Relaxed structures from a DFT study of Sn(NMe2)4 adsorbed on TiN(111), with a full layer of O in the places of the next N, and H on one O in three

They can include metastable forms and reference structures, such as a clean host or a free molecule. Learned potentials proposed many of the starting structures, and made any amorphous part.

A slab (C8H28N40O24SnTi48), relaxed in vdW-DF2 with the first 48 atoms held:
149
Lattice="10.6041 0 0 -5.3021 9.1834 0 0 0 34.8432" pbc="T T F"
O 1.768 0 5.124
O 7.069 0 5.124
O -0.883 1.531 5.124
O 4.418 1.531 5.124
O 1.768 3.061 5.124
O 7.069 3.061 5.124
O -0.883 4.592 5.124
O 4.418 4.592 5.124
O -3.535 6.122 5.124
O 1.768 6.122 5.124
O -0.883 7.653 5.124
O 4.418 7.653 5.124
Ti 3.534 0 6.098
Ti 8.837 0 6.098
Ti 0.883 1.531 6.098
Ti 6.186 1.531 6.098
Ti -1.768 3.061 6.098
Ti 3.534 3.061 6.098
Ti 0.883 4.592 6.098
Ti 6.186 4.592 6.098
Ti -1.768 6.122 6.098
Ti 3.534 6.122 6.098
Ti -4.418 7.653 6.098
Ti 0.883 7.653 6.098
N 0 0 7.348
N 5.302 0 7.348
N 2.651 1.531 7.348
N 7.953 1.531 7.348
N 0 3.061 7.348
N 5.302 3.061 7.348
N -2.651 4.592 7.348
N 2.651 4.592 7.348
N 0 6.122 7.348
N 5.302 6.122 7.348
N -2.651 7.653 7.348
N 2.651 7.653 7.348
Ti 1.768 0 8.597
Ti 7.069 0 8.597
Ti -0.883 1.531 8.597
Ti 4.418 1.531 8.597
Ti 1.768 3.061 8.597
Ti 7.069 3.061 8.597
Ti -0.883 4.592 8.597
Ti 4.418 4.592 8.597
Ti -3.535 6.122 8.597
Ti 1.768 6.122 8.597
Ti -0.883 7.653 8.597
Ti 4.418 7.653 8.597
N 3.532 9.18 9.85
N 0.881 1.535 9.853
N 6.184 1.534 9.852
N -1.762 3.062 9.853
N 3.54 3.062 9.853
N 0.881 4.588 9.85
N 6.183 4.587 9.851
N -1.77 6.128 9.853
N 3.533 6.127 9.851
N -4.414 7.654 9.852
N 0.888 7.654 9.852
N -1.77 9.179 9.852
Ti -0.001 0.001 11.1
Ti 2.649 1.53 11.099
Ti 7.955 1.53 11.099
Ti 0.004 3.067 11.13
Ti 5.306 3.06 11.128
Ti -2.65 4.591 11.099
Ti 2.653 4.591 11.096
Ti -0.003 6.124 11.098
Ti 5.3 6.12 11.097
Ti -2.654 7.655 11.13
Ti 2.652 7.656 11.131
Ti -0.001 9.181 11.101
N -0.881 1.534 12.367
N 4.422 1.538 12.365
N 1.756 3.058 12.364
N 7.058 3.062 12.366
N -0.879 4.581 12.365
N 4.424 4.585 12.365
N -3.53 6.129 12.364
N 1.77 6.129 12.359
N -0.892 7.652 12.368
N 4.408 7.652 12.361
N -3.529 9.175 12.366
N 1.771 9.175 12.363
Ti 3.583 0.082 13.584
Ti 8.869 0.058 13.59
Ti 0.926 1.445 13.584
Ti 6.234 1.451 13.578
Ti 3.441 3.063 13.574
Ti 8.743 3.058 13.581
Ti 0.927 4.672 13.575
Ti 6.232 4.678 13.586
Ti -1.714 6.044 13.579
Ti 3.571 6.063 13.585
Ti 0.815 7.651 13.591
Ti 6.094 7.654 13.572
O 5.303 0 14.609
O 2.65 1.53 14.611
O 7.951 1.528 14.609
O 2.652 4.593 14.598
O 7.952 4.59 14.609
O 0.003 6.118 14.616
O 5.3 6.119 14.607
O 5.297 9.178 14.616
O -0.001 3.058 14.721
O 5.299 3.06 14.724
O -2.658 7.65 14.718
O 2.644 7.642 14.725
H 0.009 3.075 15.692
H 5.297 3.052 15.694
H -2.667 7.632 15.688
H 2.653 7.628 15.748
H 4.956 7.759 16.836
H 8.82 0.554 16.895
H 2.326 4.624 16.867
H -0.113 8.32 16.869
H -1.275 7.012 17.158
H 0.809 3.861 17.39
H 4.374 6.204 17.446
N 2.934 7.779 17.473
H 7.185 0.45 17.558
C 4.342 7.283 17.605
C -0.839 7.934 17.584
C 8.206 0.081 17.667
H 2.365 3.08 17.732
C 1.864 4.056 17.673
H -1.641 8.683 17.677
H 8.593 0.385 18.65
H 4.78 7.514 18.587
N -0.228 7.72 18.907
N 1.983 4.755 18.961
Sn 1.683 6.841 18.973
H -1.66 6.226 19.546
H 0.25 3.807 19.842
C -1.201 7.173 19.876
C 1.314 4.012 20.049
H -2.013 7.898 20.016
H 1.815 3.044 20.181
H -0.724 7.008 20.843
N 2.278 7.306 20.918
H 1.383 4.562 20.988
H 3.72 5.757 20.998
H 1.099 9.061 21.011
H 8.138 0.182 21.232
H 4.412 7.38 21.214
C 3.538 6.742 21.43
C 2.016 8.657 21.442
H 3.48 6.631 22.522
H 1.893 8.616 22.533

A slab (C8H28N40O24SnTi48), relaxed in rev-vdW-DF2 with the first 48 atoms held:
149
Lattice="10.362 0 0 -5.181 8.9737 0 0 0 34.0476" pbc="T T F"
O 1.727 0 5.007
O 6.908 0 5.007
O -0.863 1.496 5.007
O 4.317 1.496 5.007
O 1.727 2.991 5.007
O 6.908 2.991 5.007
O -0.863 4.487 5.007
O 4.317 4.487 5.007
O -3.454 5.982 5.007
O 1.727 5.982 5.007
O -0.863 7.479 5.007
O 4.317 7.479 5.007
Ti 3.454 0 5.958
Ti 8.635 0 5.958
Ti 0.863 1.496 5.958
Ti 6.045 1.496 5.958
Ti -1.727 2.991 5.958
Ti 3.454 2.991 5.958
Ti 0.863 4.487 5.958
Ti 6.045 4.487 5.958
Ti -1.727 5.982 5.958
Ti 3.454 5.982 5.958
Ti -4.317 7.479 5.958
Ti 0.863 7.479 5.958
N 0 0 7.18
N 5.181 0 7.18
N 2.591 1.496 7.18
N 7.772 1.496 7.18
N 0 2.991 7.18
N 5.181 2.991 7.18
N -2.591 4.487 7.18
N 2.591 4.487 7.18
N 0 5.982 7.18
N 5.181 5.982 7.18
N -2.591 7.479 7.18
N 2.591 7.479 7.18
Ti 1.727 0 8.401
Ti 6.908 0 8.401
Ti -0.863 1.496 8.401
Ti 4.317 1.496 8.401
Ti 1.727 2.991 8.401
Ti 6.908 2.991 8.401
Ti -0.863 4.487 8.401
Ti 4.317 4.487 8.401
Ti -3.454 5.982 8.401
Ti 1.727 5.982 8.401
Ti -0.863 7.479 8.401
Ti 4.317 7.479 8.401
N 8.637 0.001 9.622
N 0.863 1.5 9.626
N 6.043 1.495 9.624
N -1.728 2.995 9.624
N 3.452 2.991 9.627
N 0.864 4.489 9.626
N 6.042 4.484 9.624
N -1.727 5.985 9.627
N 3.456 5.982 9.626
N -4.314 7.479 9.626
N 0.867 7.478 9.624
N -1.728 8.973 9.628
Ti 0.005 0 10.846
Ti 7.773 1.496 10.831
Ti 2.59 4.488 10.84
Ti 5.191 5.983 10.849
Ti -2.589 7.479 10.85
Ti 2.6 7.479 10.85
Ti -0.002 8.967 10.847
Ti 2.588 1.49 10.852
Ti -0.007 3 10.851
Ti 5.176 2.986 10.852
Ti -2.595 4.495 10.852
Ti -0.001 5.99 10.852
N 1.731 0.001 12.086
N -0.859 1.493 12.073
N 4.317 1.51 12.069
N 1.731 2.988 12.084
N 6.911 2.999 12.072
N -0.854 4.477 12.07
N 4.318 4.488 12.081
N -3.451 5.982 12.085
N 1.723 5.981 12.08
N -0.865 7.481 12.089
N 4.306 7.476 12.063
N 1.722 8.973 12.069
Ti 5.977 7.479 13.237
Ti 8.63 0.012 13.28
Ti 3.506 0.071 13.265
Ti 0.867 1.493 13.327
Ti 6.051 1.509 13.274
Ti 3.459 3.005 13.333
Ti 8.631 2.984 13.293
Ti 0.869 4.488 13.318
Ti 6.048 4.502 13.324
Ti -1.689 5.919 13.253
Ti 3.448 5.985 13.297
Ti 0.865 7.478 13.317
O 5.196 0.004 14.302
O 2.587 1.492 14.291
O 7.765 1.49 14.29
O -0.01 2.985 14.281
O 5.181 2.991 14.278
O 2.587 4.486 14.288
O 7.773 4.477 14.306
O 0 5.98 14.294
O 5.178 5.988 14.295
O 2.595 7.488 14.297
O 5.172 8.96 14.292
O -2.588 7.477 14.401
H -2.591 7.466 15.374
H 4.322 7.584 15.874
H 6.56 0.537 15.953
H -1.348 3.93 16.183
H 6.602 2.812 16.521
H 0.915 3.406 16.684
H 2.543 6.358 16.704
H 0.644 5.166 16.772
H 4.016 5.372 16.798
H 6.169 6.449 16.863
N 4.31 7.485 16.898
N 6.644 0.745 16.958
H 5.018 2.133 16.967
H -4.086 8.235 17.071
C 6.099 2.098 17.186
N -1.065 3.942 17.171
C 0.376 4.194 17.229
C 3.52 6.278 17.194
Sn 9.067 1.006 17.253
C 5.703 7.331 17.337
H -0.372 8.75 17.418
H -1.617 5.995 17.483
H 1.077 7.706 17.472
H 7.456 4.776 17.747
C 0.696 8.709 17.699
C -1.831 4.971 17.862
H 6.274 2.379 18.236
H 0.708 4.194 18.28
H 3.388 6.168 18.28
H 5.737 7.212 18.431
H 0.788 8.897 18.778
H -1.591 4.957 18.937
N 8.89 0.863 19.343
H 2.887 7.902 19.467
H -0.598 2.764 19.57
C 3.276 8.698 20.116
C -0.949 1.92 20.182
H 4.102 8.263 20.723
H -0.096 1.579 20.809
H 2.47 8.964 20.836
H 8.643 2.312 20.882

A slab (C8H28N40O24SnTi48), relaxed in vdW-DF2 with the first 48 atoms held:
149
Lattice="10.6041 0 0 -5.3021 9.1834 0 0 0 34.8432" pbc="T T F"
O 1.768 0 5.124
O 7.069 0 5.124
O -0.883 1.531 5.124
O 4.418 1.531 5.124
O 1.768 3.061 5.124
O 7.069 3.061 5.124
O -0.883 4.592 5.124
O 4.418 4.592 5.124
O -3.535 6.122 5.124
O 1.768 6.122 5.124
O -0.883 7.653 5.124
O 4.418 7.653 5.124
Ti 3.534 0 6.098
Ti 8.837 0 6.098
Ti 0.883 1.531 6.098
Ti 6.186 1.531 6.098
Ti -1.768 3.061 6.098
Ti 3.534 3.061 6.098
Ti 0.883 4.592 6.098
Ti 6.186 4.592 6.098
Ti -1.768 6.122 6.098
Ti 3.534 6.122 6.098
Ti -4.418 7.653 6.098
Ti 0.883 7.653 6.098
N 0 0 7.348
N 5.302 0 7.348
N 2.651 1.531 7.348
N 7.953 1.531 7.348
N 0 3.061 7.348
N 5.302 3.061 7.348
N -2.651 4.592 7.348
N 2.651 4.592 7.348
N 0 6.122 7.348
N 5.302 6.122 7.348
N -2.651 7.653 7.348
N 2.651 7.653 7.348
Ti 1.768 0 8.597
Ti 7.069 0 8.597
Ti -0.883 1.531 8.597
Ti 4.418 1.531 8.597
Ti 1.768 3.061 8.597
Ti 7.069 3.061 8.597
Ti -0.883 4.592 8.597
Ti 4.418 4.592 8.597
Ti -3.535 6.122 8.597
Ti 1.768 6.122 8.597
Ti -0.883 7.653 8.597
Ti 4.418 7.653 8.597
N 8.839 0.001 9.845
N 6.184 1.53 9.848
N -1.769 3.065 9.846
N 0.884 4.593 9.85
N 6.182 4.588 9.848
N 3.537 6.121 9.85
N 0.889 7.652 9.847
N 3.534 -0.001 9.853
N 0.883 1.537 9.85
N 3.532 3.061 9.851
N -1.767 6.124 9.853
N -4.415 7.654 9.851
Ti 0.007 0.003 11.096
Ti 2.645 1.526 11.105
Ti 7.955 1.532 11.073
Ti -0.012 3.075 11.106
Ti 5.292 3.052 11.108
Ti 2.65 4.592 11.086
Ti 7.945 4.597 11.104
Ti 0.002 6.133 11.103
Ti 5.315 6.121 11.099
Ti -2.65 7.654 11.097
Ti 2.666 7.656 11.105
Ti 0 9.172 11.097
N 7.064 -0.001 12.347
N 4.417 1.543 12.348
N 7.074 3.069 12.35
N -0.875 4.584 12.348
N 4.409 7.651 12.341
N 1.771 -0.001 12.368
N -0.881 1.527 12.351
N 1.772 3.058 12.364
N 4.419 4.593 12.362
N -3.533 6.123 12.367
N 1.762 6.12 12.359
N -0.886 7.656 12.369
Ti 6.104 7.658 13.548
Ti 8.828 0.017 13.592
Ti 3.595 0.08 13.573
Ti 6.2 1.547 13.577
Ti 8.833 3.049 13.607
Ti 0.892 4.588 13.633
Ti -1.724 6.05 13.556
Ti 3.524 6.122 13.606
Ti 0.883 7.649 13.648
Ti 0.891 1.526 13.654
Ti 3.544 3.08 13.66
Ti 6.19 4.615 13.656
O 5.319 0 14.609
O 2.647 1.53 14.602
O 7.947 1.526 14.6
O -0.01 3.055 14.592
O 5.304 3.062 14.589
O 2.648 4.59 14.601
O 7.953 4.58 14.614
O 0.004 6.122 14.603
O 5.299 6.125 14.606
O 2.655 7.662 14.602
O 5.292 9.178 14.602
O -2.649 7.653 14.717
H -2.648 7.642 15.687
H 4.266 7.742 16.289
H 6.437 0.582 16.366
H -1.496 4.085 16.537
H 6.374 2.84 17.035
H 0.781 3.682 17.076
H 0.419 5.409 17.233
H 2.509 6.522 17.186
H 3.975 5.539 17.264
H 6.157 6.633 17.262
N 4.283 7.663 17.305
N 6.527 0.753 17.37
H 4.834 2.073 17.441
H -4.342 8.407 17.401
N -1.246 4.081 17.527
Sn 9.079 1.086 17.645
C 0.196 4.412 17.637
C 3.491 6.447 17.647
C 5.907 2.08 17.66
C 5.705 7.521 17.717
H 0.933 7.878 17.774
H -0.561 8.837 17.794
H -1.916 6.1 17.872
H 7.454 4.827 18.034
C 0.503 8.835 18.064
C -2.102 5.067 18.215
H 6.064 2.321 18.714
H 0.496 4.382 18.689
H 3.386 6.367 18.731
H 5.763 7.442 18.805
H 0.595 8.961 19.143
H -1.916 5.032 19.292
N 8.979 0.958 19.779
H 2.848 8.203 19.91
H -0.792 2.882 20.029
C 9.405 2.069 20.633
C 3.155 9.022 20.561
H 7.582 0.129 21.17
H 8.57 2.477 21.229
H -0.419 1.757 21.347
H 3.91 8.628 21.263
